Relaxed structures: I41md NbP(001) on R-3c LaAlO3(01-12)

5 cells of NbP(001) on 2 of LaAlO3(01-12), with [120] along [2-201]; the film is strained by +1.5% and +1.3% in the plane and −1.2% along its normal. The learned potential PET-MAD placed the film on the substrate, for up to three pairs of terminations. DFT then relaxed up to 6 Å on each side of the interface, with the rest of the substrate held and the rest of the film rigid, and the same atoms of each slab alone.

The interface (20 Al, 20 La, 25 Nb, 60 O and 25 P atoms), relaxed in r2SCAN+rVV10:
150
Lattice="5.3394 5.3496 0 -5.3394 5.3496 0 0 0 48" pbc="T T F"
O -0.032 0.325 7.445
O -0.032 5.674 7.445
La -0.033 2.429 7.717
La -0.033 7.779 7.717
O -1.373 3.921 9.228
O 1.272 3.896 9.238
Al -0.04 5.266 9.238
O 1.272 9.245 9.238
O -1.373 9.271 9.228
Al -0.04 10.616 9.238
O -1.364 1.41 9.481
O 1.316 1.389 9.479
O 1.316 6.739 9.479
O -1.364 6.76 9.481
Al -2.706 2.71 9.562
Al 2.634 2.71 9.562
O -0.031 5.194 11.209
La -2.716 5.379 11.177
La 2.624 5.379 11.177
O -0.031 10.543 11.209
La -0.044 2.684 11.302
O -2.698 2.849 11.33
O 2.642 2.849 11.33
La -0.044 8.033 11.302
O 1.229 1.413 13.05
O -1.441 6.612 13.05
O 3.899 6.612 13.05
O 1.229 6.762 13.05
Al 2.639 2.675 13.157
Al -0.031 5.35 13.157
Al 5.309 5.35 13.157
Al 2.639 8.024 13.157
O -1.29 3.937 13.263
O -3.96 4.087 13.263
O 1.38 4.087 13.263
O -1.29 9.287 13.263
O -0.025 0.15 15.046
La -0.025 2.675 15.046
La -2.695 5.35 15.046
La 2.644 5.35 15.046
O -0.025 5.5 15.046
O -2.695 7.874 15.046
O 2.644 7.874 15.046
La -0.025 8.024 15.046
O 1.239 3.937 16.83
O -1.431 4.087 16.83
O 3.909 4.087 16.83
O 1.239 9.287 16.83
Al 2.649 2.675 16.936
Al -0.02 5.35 16.936
Al 5.319 5.35 16.936
Al 2.649 8.024 16.936
O -1.28 1.413 17.042
O -3.949 6.612 17.042
O 1.39 6.612 17.042
O -1.28 6.762 17.042
La -0.015 2.675 18.826
O -2.685 2.825 18.826
O 2.654 2.825 18.826
O -0.015 5.199 18.826
La -2.685 5.35 18.826
La 2.654 5.35 18.826
La -0.015 8.024 18.826
O -0.015 10.549 18.826
O 1.249 1.413 20.609
O -1.42 6.612 20.609
O 3.919 6.612 20.609
O 1.249 6.762 20.609
Al -2.672 2.689 20.688
Al 2.654 2.671 20.698
Al -0.015 5.34 20.716
Al 5.333 5.352 20.722
O -1.265 3.94 20.782
O -3.945 4.092 20.818
O 1.405 4.093 20.831
O -1.277 9.294 20.83
La 0.004 8.017 22.544
La 0.001 2.672 22.574
O -0.049 5.439 22.632
O -2.711 7.833 22.559
O 2.7 7.966 22.552
O 0.02 0.136 22.655
La -2.672 5.326 22.708
La 2.677 5.348 22.685
Al -2.65 2.671 24.345
Al -2.685 7.988 24.34
O -1.344 9.289 24.327
O 1.322 3.947 24.398
O 1.339 6.756 24.426
O -1.316 3.986 24.532
Al 0.041 5.365 24.544
O 1.325 9.32 24.49
O -1.319 1.426 24.561
Al 5.286 5.373 24.59
O -1.329 6.727 24.586
O 1.312 1.389 24.695
La 0.008 7.998 26.081
La 0.024 2.778 26.231
O 4.943 5.091 26.485
O 0.344 5.419 26.47
Nb 4.318 4.88 28.307
Nb 0.939 5.719 28.331
Nb -3.198 3.656 28.648
Nb -2.248 6.919 28.623
Nb -0.056 2.61 28.866
P -0.059 7.962 29.279
P 2.164 3.734 29.354
P -1.122 4.815 29.385
P -4.312 5.773 29.399
P 3.073 6.84 29.362
Nb 1.557 2.094 31.292
Nb -1.656 3.143 31.291
Nb 2.621 5.286 31.307
Nb -0.601 6.393 31.286
Nb 0.5 9.538 31.289
P -0.581 0.996 32.222
P 0.483 4.238 32.222
P -2.72 5.291 32.231
P 1.547 7.418 32.225
P -1.644 8.51 32.224
Nb 2.087 3.686 34.119
Nb -1.117 4.756 34.119
Nb -4.321 5.825 34.119
Nb 3.155 6.895 34.119
Nb -0.049 7.965 34.119
P -0.047 2.616 35.038
P -3.251 3.686 35.038
P 4.224 4.756 35.038
P 1.02 5.826 35.038
P -2.183 6.895 35.038
Nb -0.577 1.009 36.917
Nb 0.491 4.219 36.917
Nb -2.713 5.289 36.917
Nb 1.559 7.429 36.917
Nb -1.645 8.499 36.917
P 1.558 2.08 37.862
P -1.645 3.15 37.862
P 2.626 5.29 37.862
P -0.578 6.36 37.862
P 0.49 9.569 37.862
Nb -0.041 2.611 39.795
Nb -3.245 3.681 39.795
Nb 4.23 4.751 39.795
Nb 1.026 5.821 39.795
Nb -2.177 6.891 39.795
P 2.093 3.68 40.648
P -1.111 4.75 40.648
P -4.315 5.82 40.648
P 3.161 6.89 40.648
P -0.043 7.96 40.648

The strained slab of I41md NbP(001) alone (25 Nb and 25 P atoms), relaxed in r2SCAN+rVV10:
50
Lattice="5.3394 5.3496 0 -5.3394 5.3496 0 0 0 25.6" pbc="T T F"
Nb -0.004 2.595 6.71
Nb -3.205 3.666 6.713
Nb 4.267 4.737 6.713
Nb 1.066 5.806 6.711
Nb -2.139 6.874 6.714
P 2.132 3.666 7.484
P -1.069 4.735 7.485
P -4.276 5.806 7.484
P 3.2 6.876 7.486
P -0.003 7.946 7.483
Nb 1.599 2.061 9.404
Nb -1.605 3.131 9.405
Nb 2.667 5.271 9.405
Nb -0.537 6.341 9.404
Nb 0.531 9.551 9.404
P -0.537 0.991 10.334
P 0.531 4.201 10.334
P -2.673 5.271 10.334
P 1.599 7.411 10.334
P -1.605 8.481 10.334
Nb 2.133 3.666 12.223
Nb -1.071 4.736 12.223
Nb -4.275 5.806 12.223
Nb 3.2 6.876 12.223
Nb -0.003 7.946 12.223
P -0.002 2.596 13.141
P -3.205 3.666 13.141
P 4.27 4.736 13.141
P 1.066 5.806 13.141
P -2.137 6.876 13.141
Nb -0.531 0.99 15.021
Nb 0.537 4.199 15.021
Nb -2.667 5.269 15.021
Nb 1.605 7.409 15.021
Nb -1.599 8.479 15.021
P 1.604 2.06 15.965
P -1.6 3.13 15.965
P 2.672 5.27 15.965
P -0.532 6.34 15.965
P 0.536 9.55 15.965
Nb 0.004 2.591 17.899
Nb -3.199 3.661 17.899
Nb 4.276 4.731 17.899
Nb 1.072 5.801 17.899
Nb -2.131 6.871 17.899
P 2.138 3.661 18.751
P -1.065 4.731 18.751
P -4.269 5.8 18.751
P 3.206 6.87 18.751
P 0.003 7.94 18.751
